Relaxed crystal structures

PbLu2Te4 (C2/m), relaxed in r2SCAN+rVV10:
{"group": "I2/m", "cell": {"a": 7.406, "b": 4.331, "c": 15.704, "beta": 108.76}, "sites": [["Pb", "2a", 0, 0, 0], ["Lu", "4i", 0.5107, 0, 0.2549], ["Te", "4i", 0.7488, 0, 0.1321], ["Te", "4i", 0.24, 0, 0.3643]]}

BaLu2Te4 (C2/m), relaxed in r2SCAN+rVV10:
{"group": "I2/m", "cell": {"a": 7.397, "b": 4.411, "c": 16.836, "beta": 108.3}, "sites": [["Ba", "2a", 0, 0, 0], ["Lu", "4i", 0.5108, 0, 0.2539], ["Te", "4i", 0.7529, 0, 0.1415], ["Te", "4i", 0.2337, 0, 0.3545]]}

SrLu2Te4 (C2/m), relaxed in r2SCAN+rVV10:
{"group": "I2/m", "cell": {"a": 7.415, "b": 4.361, "c": 16.012, "beta": 108.6}, "sites": [["Sr", "2a", 0, 0, 0], ["Lu", "4i", 0.5102, 0, 0.2532], ["Te", "4i", 0.7516, 0, 0.1357], ["Te", "4i", 0.2384, 0, 0.3615]]}

Ba2ThTe4 (Cmmm), relaxed in r2SCAN+rVV10:
{"group": "Cmmm", "cell": {"a": 10.034, "b": 13.766, "c": 4.724}, "sites": [["Th", "2a", 0, 0, 0], ["Ba", "4f", 0.25, 0.25, 0.5], ["Te", "4h", 0.2112, 0, 0.5], ["Te", "4i", 0, 0.2287, 0]]}

Ba2HfTe4 (Cmmm), relaxed in r2SCAN+rVV10:
{"group": "Cmmm", "cell": {"a": 10.263, "b": 13.46, "c": 4.431}, "sites": [["Hf", "2a", 0, 0, 0], ["Ba", "4f", 0.25, 0.25, 0.5], ["Te", "4h", 0.1923, 0, 0.5], ["Te", "4i", 0, 0.2166, 0]]}

SrAc2Te4 (C2/m), relaxed in r2SCAN+rVV10:
{"group": "I2/m", "cell": {"a": 8.413, "b": 4.767, "c": 16.042, "beta": 108.55}, "sites": [["Sr", "2a", 0, 0, 0], ["Ac", "4i", 0.4999, 0, 0.2395], ["Te", "4i", 0.776, 0, 0.1342], ["Te", "4i", 0.2619, 0, 0.3748]]}
